Relaxed structures from a DFT study of As substituting for Si at the Σ11 (113)[1-10] symmetric tilt grain boundary in fluorite CoSi2

They can include metastable forms and reference structures, such as a clean host or a free molecule. Learned potentials proposed many of the starting structures, and made any amorphous part.

A periodic cell (AsCo60Si119), relaxed in r2SCAN with the first 26 atoms held:
180
Lattice="9.3966 6.233 0 -5.638 6.233 0 0 0 24.167" pbc="T T T"
Si -1.751 3.025 0.036
Si 1.753 2.995 0.038
Si 3.632 9.229 0.038
Si 0.128 9.258 0.036
Si -3.774 4.719 1.103
Si 3.744 4.719 1.103
Si 0.012 4.784 1.135
Si 1.891 11.017 1.135
Si -1.89 6.442 1.382
Si 5.627 6.442 1.382
Si 0.009 0.153 1.489
Si 1.889 6.386 1.489
Si 1.903 6.186 22.574
Si 3.783 12.419 22.574
Si -1.891 6.326 22.694
Si 5.626 6.326 22.694
Co -0.003 2.228 22.853
Co 1.876 8.461 22.853
Si -3.765 4.527 23.04
Si 3.752 4.527 23.04
Si -0.001 4.692 23.037
Si 1.878 10.925 23.037
Co -3.831 6.83 24.094
Co 3.687 6.83 24.094
Co 0.06 6.886 24.142
Co 7.578 6.886 24.142
Co -1.873 4.11 2.03
Co 5.644 4.11 2.03
Co 1.869 4.045 2.053
Co 3.749 10.278 2.054
Si 1.882 1.766 2.288
Si -0.002 8.032 2.285
Si 3.761 8 2.288
Si 7.517 8.033 2.285
Si -0.013 3.49 3.288
Si 3.768 3.488 3.272
Si 1.867 9.723 3.288
Si 5.648 9.722 3.274
Co -0.003 1.213 3.482
Co -1.875 7.441 3.451
Co 1.875 7.446 3.481
Co 5.642 7.442 3.45
Si 1.875 5.192 4.045
Si 3.758 11.425 4.047
Si -1.88 5.199 4.053
Si 5.64 5.199 4.052
Si -3.753 6.88 4.723
Si -0.007 6.891 4.745
Si 3.764 6.878 4.717
Si 7.511 6.891 4.742
Co 3.758 4.625 5.246
Co -3.758 4.628 5.25
Co -0.006 4.634 5.257
Co 1.878 10.868 5.257
Si -1.876 8.553 5.546
Si 5.643 8.554 5.545
Si -0.002 2.327 5.553
Si 1.872 8.561 5.552
Si -1.883 4.061 6.442
Si 1.875 4.051 6.419
Si 5.636 4.059 6.434
Si 3.759 10.286 6.427
Co 1.883 1.743 6.73
Co 3.757 7.976 6.721
Co -0.006 7.999 6.765
Co 7.517 7.996 6.761
Si -3.767 5.732 7.248
Si -0.002 5.74 7.245
Si 3.749 5.737 7.231
Si 7.529 5.739 7.246
Si 0.002 1.185 7.948
Si 1.881 7.423 7.943
Si 5.632 7.425 7.949
Si -1.884 7.425 7.965
Co -1.885 5.186 8.507
Co 1.866 5.171 8.489
Co 5.643 5.188 8.491
Co 3.758 11.403 8.505
Si -1.882 2.895 8.737
Si 1.877 2.853 8.672
Si 0.001 9.127 8.742
Si 3.767 9.089 8.668
Si 3.815 4.604 9.595
Si -3.681 4.597 9.697
Si -0.073 4.61 9.674
Si 1.806 10.846 9.677
Co 0.027 2.326 9.994
Co -1.897 8.514 10.018
Co 5.617 8.52 10.002
Co 1.912 8.563 9.992
Si -0.029 0.046 10.489
Si 1.865 6.287 10.473
Si -1.865 6.14 10.612
Si 5.647 6.157 10.587
Co 1.89 4.016 10.754
Co 3.76 10.235 10.766
Si 1.868 1.517 10.946
Si 3.765 7.792 10.944
Si 0.033 7.898 10.954
Si 7.52 7.938 10.952
Co 0.079 5.623 12.021
Co 7.581 5.641 12.01
Co 3.722 5.665 12.044
Si 0.125 3.236 12.115
As 3.689 3.324 12.127
Co -3.815 5.566 12.062
Si 5.523 9.446 12.118
Si 2.002 9.478 12.122
Si 1.854 1.436 13.215
Si 0.04 7.721 13.195
Si 3.753 7.714 13.222
Si 7.532 7.756 13.185
Si -1.867 6.029 13.468
Si 5.651 6.048 13.484
Si 1.887 6.094 13.589
Si 3.745 12.316 13.569
Co 0.009 2.194 14.136
Co -1.884 8.375 14.114
Co 1.897 8.433 14.145
Co 5.637 8.372 14.121
Si -3.756 4.445 14.371
Si -0.001 4.472 14.376
Si 1.879 10.709 14.381
Si 3.757 4.451 14.504
Si 1.881 2.75 15.376
Si -1.883 2.756 15.361
Si 0.002 8.987 15.364
Si 3.776 8.988 15.383
Co -1.884 5.037 15.538
Co 1.873 5.033 15.588
Co 5.644 5.04 15.553
Co 3.765 11.265 15.57
Si 0.002 1.052 16.136
Si -1.88 7.282 16.129
Si 1.883 7.289 16.143
Si 5.64 7.284 16.145
Si -3.751 5.587 16.831
Si -0.013 5.602 16.814
Si 7.52 5.601 16.816
Si 3.766 5.597 16.856
Co 1.885 1.611 17.345
Co -0.004 7.853 17.337
Co 7.52 7.852 17.34
Co 3.763 7.846 17.354
Si -1.884 3.925 17.633
Si 5.636 3.923 17.643
Si 3.765 10.152 17.643
Si 1.882 3.913 17.651
Si 0.003 2.19 18.517
Si -1.876 8.416 18.53
Si 1.879 8.423 18.519
Si 5.644 8.418 18.531
Co -0.002 4.5 18.814
Co 1.882 10.734 18.815
Co -3.755 4.483 18.852
Co 3.761 4.479 18.858
Si -3.765 6.74 19.338
Si 0.007 6.744 19.334
Si 3.752 6.739 19.345
Si 7.525 6.744 19.336
Si -1.873 5.054 20.043
Si 1.874 5.054 20.04
Si 5.647 5.054 20.045
Si 3.756 11.287 20.039
Co 0.001 1.069 20.592
Co -1.877 7.289 20.593
Co 1.879 7.302 20.594
Co 5.642 7.29 20.593
Si 3.765 3.346 20.83
Si -0.007 3.386 20.762
Si 1.873 9.619 20.763
Si 5.644 9.581 20.827
Si 1.951 1.624 21.766
Si -0.08 7.879 21.785
Si 3.831 7.857 21.767
Si 7.439 7.878 21.785
Co 1.85 3.909 22.083
Co -1.854 3.96 22.097
Co 5.663 3.96 22.098
Co 3.729 10.141 22.082

A slab (AsCo60Si119, net moment 1.2 μB), relaxed in r2SCAN with the first 26 atoms held:
180
Lattice="9.3966 6.233 0 -5.638 6.233 0 0 0 36.9" pbc="T T F"
Si 1.898 6.158 16.86
Si 3.777 12.391 16.86
Si -1.894 6.297 16.988
Si 5.623 6.297 16.988
Co -0.006 2.196 17.152
Co 1.874 8.429 17.152
Si -3.769 4.502 17.34
Si 3.748 4.502 17.34
Si -0.004 4.662 17.339
Si 1.875 10.895 17.339
Co -3.834 6.801 18.39
Co 3.683 6.801 18.39
Co 0.057 6.857 18.439
Co 7.574 6.857 18.439
Si -1.757 2.994 18.504
Si 1.75 2.966 18.503
Si 0.123 9.226 18.504
Si 3.63 9.199 18.503
Si -3.775 4.689 19.567
Si 3.742 4.689 19.567
Si 0.009 4.753 19.599
Si 1.889 10.986 19.599
Si -1.894 6.41 19.857
Si 5.624 6.41 19.857
Si 0.006 0.122 19.954
Si 1.886 6.355 19.954
As 1.851 9.449 6.31
Si -0.078 3.286 6.492
Co 0.022 5.574 6.83
Co 7.598 5.53 6.882
Si 0.105 7.87 7.24
Si 7.622 7.857 7.227
Si 1.737 1.75 7.256
Si 3.634 7.921 7.291
Si 1.912 6.194 7.936
Si -1.807 6.119 7.974
Si -5.584 6.225 7.993
Si 5.778 6.154 7.988
Co -1.914 8.361 8.233
Co 5.601 8.368 8.252
Co -0.014 2.224 8.614
Co 1.869 8.458 8.57
Si -3.778 4.384 8.702
Si 3.735 4.369 8.691
Si 0.018 4.466 8.767
Si 1.91 10.676 8.814
Si -1.969 2.722 9.591
Si 1.934 2.736 9.621
Si -0.077 8.949 9.586
Si 3.8 8.964 9.63
Co -1.919 5.001 9.919
Co 1.917 5.011 9.933
Co 5.589 5 9.895
Co 3.801 11.233 9.958
Si -1.892 7.276 10.329
Si 5.618 7.277 10.342
Si 1.872 7.254 10.431
Si -0.006 0.993 10.463
Si -0.011 5.574 11.115
Si 7.499 5.57 11.124
Si -3.745 5.572 11.182
Si 3.764 5.574 11.168
Co 1.902 1.595 11.614
Co -0.037 7.818 11.599
Co 3.776 7.821 11.62
Co 7.478 7.816 11.601
Si -1.896 3.87 11.961
Si 1.89 3.884 11.96
Si 5.622 3.871 11.952
Si 3.767 10.106 11.972
Si -0.011 2.162 12.794
Si -1.881 8.396 12.832
Si 1.865 8.391 12.792
Si 5.633 8.396 12.836
Co -0.005 4.468 13.109
Co 1.87 10.7 13.114
Co -3.761 4.452 13.18
Co 3.76 4.453 13.172
Si -3.766 6.715 13.62
Si 0 6.717 13.612
Si 3.75 6.714 13.622
Si 7.517 6.715 13.616
Si -1.875 5.025 14.345
Si 1.867 5.029 14.333
Si 5.641 5.025 14.346
Si 3.743 11.259 14.341
Co -0.006 1.049 14.874
Co -1.88 7.262 14.886
Co 1.872 7.281 14.877
Co 5.637 7.261 14.887
Si 3.763 3.315 15.134
Si -0.011 3.357 15.059
Si 5.641 9.547 15.137
Si 1.868 9.589 15.059
Si 1.946 1.595 16.058
Si -0.081 7.85 16.076
Si 3.825 7.828 16.057
Si 7.436 7.85 16.076
Co -1.856 3.929 16.399
Co 1.845 3.881 16.378
Co 5.661 3.929 16.399
Co 3.724 10.113 16.381
Co 1.869 4.016 20.517
Co -1.876 4.078 20.499
Co 5.641 4.079 20.499
Co 3.748 10.249 20.518
Si 1.878 1.738 20.76
Si -0.006 8 20.758
Si 3.758 7.971 20.759
Si 7.511 7.999 20.758
Si -0.013 3.453 21.745
Si 3.764 3.459 21.744
Si 1.866 9.687 21.745
Si 5.644 9.692 21.745
Co -0.004 1.18 21.95
Co -1.881 7.415 21.93
Co 1.876 7.413 21.95
Co 5.636 7.415 21.93
Si -1.888 5.171 22.52
Si 1.877 5.164 22.509
Si 5.63 5.171 22.52
Si 3.756 11.397 22.509
Si -3.757 6.849 23.203
Si 3.76 6.849 23.203
Si -0.006 6.862 23.221
Si 7.511 6.861 23.221
Co -3.765 4.593 23.724
Co -0.001 4.602 23.704
Co 3.752 4.593 23.724
Co 1.878 10.835 23.704
Si -0.01 2.302 24.013
Si -1.891 8.521 24.03
Si 1.87 8.535 24.013
Si 5.626 8.521 24.03
Si -1.874 4.028 24.89
Si 1.869 4.01 24.887
Si 5.643 4.028 24.89
Si 3.748 10.243 24.887
Co 1.843 1.705 25.224
Co 3.723 7.938 25.224
Co 0.012 7.976 25.238
Co 7.529 7.976 25.238
Si -3.77 5.706 25.711
Si 0.032 5.729 25.675
Si 3.747 5.705 25.711
Si 7.55 5.729 25.675
Si -1.886 7.408 26.418
Si 5.631 7.408 26.418
Si -0.024 1.167 26.505
Si 1.855 7.401 26.505
Co 1.841 5.126 26.946
Co -1.815 5.177 26.904
Co 5.702 5.177 26.904
Co 3.721 11.359 26.947
Si 1.808 2.825 27.175
Si -1.876 2.875 27.232
Si 0.003 9.108 27.232
Si 3.688 9.058 27.176
Si -3.681 4.613 28.012
Si 3.836 4.613 28.012
Si -0.068 4.551 28.167
Si 1.812 10.784 28.166
Co -1.944 8.599 28.338
Co 5.573 8.599 28.337
Co -0.043 2.3 28.575
Co 1.837 8.533 28.575
Si 0.01 0.061 28.933
Si -1.862 6.331 28.938
Si 1.89 6.294 28.933
Si 5.656 6.331 28.938
Co 1.913 3.968 29.229
Co 3.792 10.201 29.23
Si -0.124 8.047 29.569
Si 7.393 8.047 29.569
Si 1.911 1.695 29.65
Si 3.79 7.928 29.65
Co -3.761 5.688 29.964
Co 3.756 5.688 29.964
Si 3.922 3.505 30.415
Si 5.802 9.738 30.415

A slab (AsCo60Si119, net moment 1.4 μB), relaxed in r2SCAN with the first 26 atoms held:
180
Lattice="9.3966 6.233 0 -5.638 6.233 0 0 0 36.9" pbc="T T F"
Si 1.898 6.158 16.86
Si 3.777 12.391 16.86
Si -1.894 6.297 16.988
Si 5.623 6.297 16.988
Co -0.006 2.196 17.152
Co 1.874 8.429 17.152
Si -3.769 4.502 17.34
Si 3.748 4.502 17.34
Si -0.004 4.662 17.339
Si 1.875 10.895 17.339
Co -3.834 6.801 18.39
Co 3.683 6.801 18.39
Co 0.057 6.857 18.439
Co 7.574 6.857 18.439
Si -1.757 2.994 18.504
Si 1.75 2.966 18.503
Si 0.123 9.226 18.504
Si 3.63 9.199 18.503
Si -3.775 4.689 19.567
Si 3.742 4.689 19.567
Si 0.009 4.753 19.599
Si 1.889 10.986 19.599
Si -1.894 6.41 19.857
Si 5.624 6.41 19.857
Si 0.006 0.122 19.954
Si 1.886 6.355 19.954
Si -0.046 3.308 6.502
Si 1.834 9.541 6.502
Co 0.043 5.592 6.836
Co 7.56 5.592 6.836
Si 0.108 7.9 7.226
Si 7.625 7.9 7.226
Si 1.733 1.738 7.258
Si 3.613 7.971 7.258
Si -1.783 6.137 7.972
Si 5.734 6.137 7.972
Si -5.604 6.228 7.971
Si 1.913 6.227 7.971
Co -1.922 8.365 8.243
Co 5.595 8.365 8.243
Co -0.018 2.237 8.615
Co 1.861 8.47 8.614
Si -3.781 4.382 8.699
Si 3.736 4.382 8.698
Si 0.026 4.477 8.771
Si 1.905 10.71 8.771
Si -1.976 2.722 9.588
Si 1.93 2.734 9.623
Si -0.096 8.955 9.588
Si 3.809 8.967 9.623
Co -1.923 5.003 9.905
Co 1.917 5.003 9.946
Co 5.594 5.003 9.905
Co 3.797 11.236 9.946
Si -1.897 7.275 10.334
Si 5.621 7.275 10.334
Si -0.006 0.995 10.457
Si 1.873 7.229 10.457
Si -0.017 5.571 11.12
Si 7.501 5.571 11.12
Si -3.75 5.572 11.176
Si 3.767 5.572 11.176
Co 1.9 1.593 11.616
Co -0.039 7.818 11.598
Co 3.779 7.826 11.616
Co 7.478 7.818 11.598
Si -1.896 3.873 11.955
Si 1.89 3.88 11.966
Si 5.621 3.873 11.955
Si 3.769 10.113 11.966
Si -0.014 2.16 12.794
Si -1.883 8.397 12.834
Si 1.866 8.393 12.794
Si 5.634 8.397 12.834
Co -0.008 4.466 13.11
Co 1.871 10.7 13.11
Co -3.758 4.452 13.177
Co 3.759 4.452 13.177
Si -3.767 6.714 13.621
Si 0 6.715 13.613
Si 3.75 6.714 13.621
Si 7.517 6.715 13.613
Si -1.875 5.024 14.346
Si 1.865 5.026 14.338
Si 5.642 5.024 14.346
Si 3.744 11.259 14.338
Co -0.007 1.048 14.874
Co -1.88 7.261 14.885
Co 1.873 7.281 14.874
Co 5.637 7.261 14.885
Si 3.762 3.315 15.136
Si -0.011 3.357 15.059
Si 5.642 9.548 15.136
Si 1.869 9.59 15.059
Si 1.945 1.595 16.057
Si 3.825 7.828 16.057
Si -0.081 7.85 16.075
Si 7.436 7.85 16.075
Co -1.856 3.929 16.399
Co 1.845 3.879 16.38
Co 5.661 3.929 16.399
Co 3.724 10.113 16.381
Co 1.869 4.015 20.518
Co -1.876 4.08 20.5
Co 5.641 4.078 20.498
Co 3.749 10.249 20.518
Si 1.879 1.737 20.759
Si -0.007 8 20.758
Si 3.757 7.97 20.76
Si 7.512 8 20.759
Si -0.013 3.452 21.745
Si 3.765 3.457 21.743
Si 1.866 9.687 21.747
Si 5.644 9.692 21.744
Co -0.003 1.179 21.95
Co -1.882 7.413 21.928
Co 1.874 7.413 21.95
Co 5.636 7.415 21.931
Si -1.887 5.171 22.525
Si 1.877 5.164 22.509
Si 5.63 5.171 22.519
Si 3.756 11.396 22.511
Si -3.756 6.85 23.206
Si 3.759 6.847 23.2
Si -0.009 6.862 23.223
Si 7.511 6.861 23.22
Co -3.764 4.592 23.726
Co 0 4.6 23.703
Co 3.754 4.592 23.72
Co 1.876 10.835 23.706
Si -0.005 2.3 24.015
Si -1.894 8.519 24.029
Si 1.864 8.534 24.014
Si 5.628 8.52 24.029
Si -1.872 4.027 24.893
Si 1.869 4.005 24.884
Si 5.642 4.028 24.892
Si 3.747 10.24 24.884
Co 1.849 1.702 25.231
Co 3.723 7.935 25.219
Co 0.002 7.977 25.241
Co 7.531 7.974 25.237
Si -3.769 5.704 25.714
Si 0.03 5.728 25.676
Si 3.747 5.704 25.704
Si 7.549 5.725 25.68
Si -1.887 7.423 26.447
Si 5.633 7.407 26.412
Si -0.023 1.162 26.506
Si 1.852 7.398 26.492
Co 1.843 5.121 26.938
Co -1.816 5.182 26.908
Co 5.7 5.178 26.914
Co 3.725 11.351 26.947
Si 1.811 2.816 27.182
Si -1.876 2.875 27.232
Si 0 9.114 27.23
Si 3.688 9.053 27.169
Si -3.681 4.609 28.013
Si 3.829 4.601 27.99
Si -0.066 4.542 28.159
Si 1.82 10.778 28.159
Co 5.571 8.595 28.331
Co -1.939 8.609 28.382
Co -0.044 2.291 28.576
Co 1.838 8.524 28.562
Si 0.005 0.049 28.936
Si 1.931 6.294 28.911
Si 5.676 6.336 28.936
Si -1.863 6.309 28.952
Co 1.906 3.973 29.236
Co 3.797 10.182 29.232
Si -0.104 8.014 29.521
Si 1.904 1.677 29.648
Si 3.783 7.899 29.623
Si 7.392 8.051 29.572
Co 3.795 5.643 29.955
Co -3.767 5.675 29.968
Si 5.802 9.729 30.42
As 3.875 3.448 30.653

A slab (AsCo60Si119, net moment 1.2 μB), relaxed in r2SCAN with the first 26 atoms held:
180
Lattice="9.3966 6.233 0 -5.638 6.233 0 0 0 36.9" pbc="T T F"
Si 1.898 6.158 16.86
Si 3.777 12.391 16.86
Si -1.894 6.297 16.988
Si 5.623 6.297 16.988
Co -0.006 2.196 17.152
Co 1.874 8.429 17.152
Si -3.769 4.502 17.34
Si 3.748 4.502 17.34
Si -0.004 4.662 17.339
Si 1.875 10.895 17.339
Co -3.834 6.801 18.39
Co 3.683 6.801 18.39
Co 0.057 6.857 18.439
Co 7.574 6.857 18.439
Si -1.757 2.994 18.504
Si 1.75 2.966 18.503
Si 0.123 9.226 18.504
Si 3.63 9.199 18.503
Si -3.775 4.689 19.567
Si 3.742 4.689 19.567
Si 0.009 4.753 19.599
Si 1.889 10.986 19.599
Si -1.894 6.41 19.857
Si 5.624 6.41 19.857
Si 0.006 0.122 19.954
Si 1.886 6.355 19.954
Si -0.145 3.351 6.514
Si 1.821 9.538 6.501
Co 0.031 5.612 6.846
Co 7.549 5.584 6.83
As 1.688 1.651 6.97
Si 0.094 7.905 7.237
Si 7.605 7.896 7.211
Si 3.609 7.971 7.272
Si 0.004 0.029 7.948
Si -1.779 6.091 8.007
Si 5.724 6.123 7.972
Si 1.912 6.22 7.969
Co -1.973 8.34 8.233
Co 5.604 8.354 8.249
Co 0.002 2.256 8.572
Co 1.848 8.469 8.62
Si -3.739 4.361 8.713
Si 3.734 4.373 8.694
Si 0.026 4.482 8.793
Si 1.907 10.707 8.768
Si -1.934 2.711 9.595
Si 1.912 2.731 9.638
Si -0.127 8.941 9.576
Si 3.81 8.977 9.613
Co -1.91 4.998 9.949
Co 1.925 4.999 9.942
Co 5.595 4.989 9.906
Co 3.824 11.259 9.902
Si -1.904 7.272 10.339
Si 5.627 7.269 10.335
Si -0.006 1.029 10.436
Si 1.872 7.223 10.457
Si -0.004 5.568 11.136
Si 7.514 5.567 11.104
Si -3.749 5.575 11.186
Si 3.772 5.573 11.175
Co 1.898 1.592 11.621
Co -0.038 7.817 11.595
Co 3.777 7.834 11.605
Co 7.477 7.805 11.604
Si 3.773 10.123 11.947
Si -1.894 3.86 11.971
Si 1.89 3.879 11.967
Si 5.622 3.87 11.955
Si -0.015 2.159 12.793
Si -1.882 8.399 12.833
Si 1.866 8.394 12.791
Si 5.633 8.393 12.833
Co -0.005 4.464 13.123
Co 1.877 10.701 13.099
Co -3.763 4.448 13.178
Co 3.76 4.455 13.178
Si -3.767 6.711 13.623
Si 0 6.715 13.614
Si 3.752 6.718 13.615
Si 7.516 6.714 13.618
Si -1.877 5.023 14.348
Si 1.868 5.027 14.343
Si 5.646 5.024 14.342
Si 3.743 11.258 14.337
Co -0.006 1.045 14.875
Co -1.88 7.262 14.885
Co 1.874 7.283 14.871
Co 5.636 7.26 14.887
Si 3.763 3.316 15.135
Si -0.01 3.355 15.064
Si 5.641 9.545 15.137
Si 1.868 9.592 15.055
Si 1.946 1.595 16.058
Si 3.825 7.828 16.058
Si 7.435 7.85 16.075
Si -0.081 7.85 16.074
Co -1.857 3.929 16.4
Co 1.846 3.879 16.382
Co 5.662 3.929 16.398
Co 3.723 10.114 16.38
Co 1.869 4.016 20.518
Co -1.877 4.079 20.499
Co 5.641 4.079 20.499
Co 3.748 10.249 20.518
Si 1.878 1.738 20.759
Si -0.006 8 20.758
Si 3.758 7.971 20.759
Si 7.512 8 20.758
Si -0.013 3.454 21.746
Si 3.764 3.459 21.745
Si 1.866 9.686 21.746
Si 5.644 9.692 21.745
Co -0.004 1.18 21.95
Co -1.882 7.415 21.93
Co 1.876 7.413 21.95
Co 5.636 7.415 21.93
Si -1.888 5.171 22.521
Si 1.877 5.164 22.509
Si 5.63 5.171 22.52
Si 3.756 11.397 22.509
Si -3.758 6.849 23.203
Si 3.76 6.849 23.203
Si -0.007 6.862 23.221
Si 7.511 6.862 23.221
Co -3.765 4.593 23.724
Co -0.001 4.602 23.704
Co 3.753 4.593 23.724
Co 1.878 10.835 23.704
Si -0.01 2.302 24.013
Si -1.891 8.521 24.03
Si 1.869 8.535 24.013
Si 5.626 8.521 24.03
Si -1.874 4.028 24.89
Si 1.869 4.01 24.887
Si 5.643 4.028 24.89
Si 3.748 10.243 24.887
Co 1.843 1.705 25.224
Co 3.723 7.938 25.224
Co 0.012 7.976 25.238
Co 7.529 7.976 25.238
Si -3.77 5.705 25.711
Si 0.033 5.729 25.676
Si 3.748 5.705 25.711
Si 7.55 5.729 25.675
Si -1.886 7.408 26.418
Si 5.631 7.408 26.418
Si -0.024 1.167 26.505
Si 1.855 7.4 26.505
Co 1.843 5.126 26.946
Co -1.815 5.178 26.905
Co 5.703 5.178 26.904
Co 3.722 11.359 26.946
Si 1.807 2.824 27.176
Si -1.876 2.876 27.232
Si 0.003 9.109 27.232
Si 3.686 9.057 27.176
Si -3.681 4.614 28.013
Si 3.837 4.614 28.014
Si -0.068 4.551 28.166
Si 1.812 10.784 28.166
Co -1.945 8.601 28.337
Co 5.572 8.6 28.337
Co -0.044 2.299 28.575
Co 1.836 8.532 28.575
Si 0.011 0.061 28.932
Si -1.862 6.331 28.94
Si 1.89 6.294 28.932
Si 5.655 6.331 28.939
Co 1.912 3.968 29.23
Co 3.791 10.202 29.23
Si 1.91 1.695 29.649
Si 3.79 7.929 29.649
Si -0.125 8.046 29.569
Si 7.392 8.046 29.569
Co -3.762 5.689 29.965
Co 3.755 5.689 29.965
Si 3.923 3.506 30.415
Si 5.802 9.739 30.415

A slab (AsCo60Si119), relaxed in r2SCAN with the first 26 atoms held:
180
Lattice="9.3966 6.233 0 -5.638 6.233 0 0 0 36.9" pbc="T T F"
Si 1.898 6.158 16.86
Si 3.777 12.391 16.86
Si -1.894 6.297 16.988
Si 5.623 6.297 16.988
Co -0.006 2.196 17.152
Co 1.874 8.429 17.152
Si -3.769 4.502 17.34
Si 3.748 4.502 17.34
Si -0.004 4.662 17.339
Si 1.875 10.895 17.339
Co -3.834 6.801 18.39
Co 3.683 6.801 18.39
Co 0.057 6.857 18.439
Co 7.574 6.857 18.439
Si -1.757 2.994 18.504
Si 1.75 2.966 18.503
Si 0.123 9.226 18.504
Si 3.63 9.199 18.503
Si -3.775 4.689 19.567
Si 3.742 4.689 19.567
Si 0.009 4.753 19.599
Si 1.889 10.986 19.599
Si -1.894 6.41 19.857
Si 5.624 6.41 19.857
Si 0.006 0.122 19.954
Si 1.886 6.355 19.954
As 1.851 9.449 6.31
Si -0.077 3.286 6.491
Co 0.024 5.574 6.83
Co 7.598 5.529 6.882
Si 0.106 7.87 7.239
Si 7.622 7.857 7.226
Si 1.739 1.75 7.256
Si 3.635 7.922 7.289
Si 1.912 6.193 7.937
Si -1.806 6.119 7.973
Si -5.584 6.224 7.992
Si 5.777 6.153 7.988
Co -1.913 8.36 8.233
Co 5.601 8.367 8.253
Co -0.013 2.223 8.613
Co 1.87 8.457 8.57
Si -3.778 4.383 8.701
Si 3.736 4.369 8.691
Si 0.019 4.465 8.767
Si 1.911 10.675 8.814
Si -1.968 2.721 9.591
Si 1.934 2.735 9.621
Si -0.076 8.948 9.586
Si 3.8 8.964 9.629
Co -1.919 5 9.918
Co 1.918 5.011 9.934
Co 5.59 4.999 9.895
Co 3.802 11.233 9.957
Si -1.892 7.276 10.329
Si 5.618 7.276 10.343
Si 1.873 7.254 10.431
Si -0.005 0.993 10.463
Si -0.01 5.573 11.115
Si 7.499 5.57 11.124
Si -3.745 5.572 11.182
Si 3.765 5.573 11.168
Co 1.902 1.595 11.614
Co -0.037 7.817 11.599
Co 3.777 7.821 11.62
Co 7.479 7.815 11.601
Si -1.896 3.87 11.961
Si 1.891 3.883 11.96
Si 5.623 3.871 11.952
Si 3.768 10.105 11.972
Si -0.011 2.161 12.794
Si -1.88 8.395 12.832
Si 1.865 8.391 12.792
Si 5.633 8.396 12.835
Co -0.005 4.467 13.109
Co 1.87 10.7 13.114
Co -3.761 4.451 13.18
Co 3.76 4.452 13.172
Si -3.766 6.715 13.62
Si 0 6.717 13.612
Si 3.75 6.714 13.622
Si 7.517 6.715 13.616
Si -1.874 5.025 14.345
Si 1.867 5.028 14.333
Si 5.641 5.024 14.346
Si 3.743 11.259 14.34
Co -0.006 1.049 14.874
Co -1.88 7.262 14.886
Co 1.872 7.281 14.877
Co 5.637 7.26 14.887
Si 3.763 3.315 15.134
Si -0.011 3.357 15.059
Si 5.641 9.547 15.137
Si 1.868 9.589 15.059
Si 1.946 1.595 16.058
Si -0.081 7.85 16.076
Si 3.825 7.828 16.057
Si 7.436 7.85 16.076
Co -1.856 3.929 16.399
Co 1.845 3.881 16.378
Co 5.661 3.929 16.399
Co 3.724 10.113 16.381
Co 1.869 4.016 20.517
Co -1.876 4.078 20.499
Co 5.641 4.079 20.499
Co 3.748 10.249 20.518
Si 1.878 1.738 20.76
Si -0.006 8 20.758
Si 3.758 7.971 20.759
Si 7.511 7.999 20.758
Si -0.013 3.453 21.745
Si 3.764 3.459 21.744
Si 1.866 9.686 21.745
Si 5.644 9.692 21.745
Co -0.004 1.18 21.95
Co -1.882 7.415 21.93
Co 1.876 7.413 21.95
Co 5.636 7.415 21.93
Si -1.888 5.171 22.52
Si 1.877 5.164 22.509
Si 5.63 5.171 22.52
Si 3.756 11.397 22.509
Si -3.757 6.849 23.204
Si 3.76 6.849 23.203
Si -0.007 6.862 23.22
Si 7.511 6.861 23.221
Co -3.765 4.594 23.724
Co -0.001 4.601 23.703
Co 3.752 4.593 23.724
Co 1.878 10.834 23.704
Si -0.01 2.302 24.013
Si -1.891 8.521 24.03
Si 1.869 8.535 24.013
Si 5.626 8.521 24.03
Si -1.874 4.028 24.89
Si 1.869 4.01 24.886
Si 5.643 4.028 24.89
Si 3.748 10.243 24.886
Co 1.844 1.705 25.225
Co 3.723 7.938 25.225
Co 0.012 7.976 25.238
Co 7.529 7.976 25.238
Si -3.77 5.705 25.711
Si 0.033 5.728 25.674
Si 3.747 5.705 25.711
Si 7.55 5.728 25.675
Si -1.886 7.407 26.418
Si 5.631 7.407 26.418
Si -0.024 1.166 26.504
Si 1.855 7.399 26.504
Co 1.842 5.126 26.945
Co -1.815 5.177 26.904
Co 5.702 5.177 26.904
Co 3.721 11.359 26.945
Si 1.808 2.824 27.177
Si -1.876 2.875 27.232
Si 0.004 9.108 27.232
Si 3.687 9.057 27.177
Si -3.681 4.613 28.015
Si 3.836 4.613 28.015
Si -0.068 4.55 28.167
Si 1.812 10.783 28.167
Co -1.944 8.599 28.337
Co 5.573 8.599 28.337
Co -0.043 2.297 28.574
Co 1.836 8.53 28.575
Si 0.012 0.059 28.933
Si -1.862 6.331 28.939
Si 1.891 6.292 28.933
Si 5.655 6.331 28.939
Co 1.912 3.968 29.231
Co 3.792 10.201 29.231
Si -0.124 8.045 29.567
Si 7.394 8.045 29.567
Si 1.912 1.696 29.654
Si 3.791 7.929 29.654
Co -3.76 5.688 29.97
Co 3.757 5.688 29.969
Si 3.923 3.504 30.416
Si 5.802 9.737 30.416
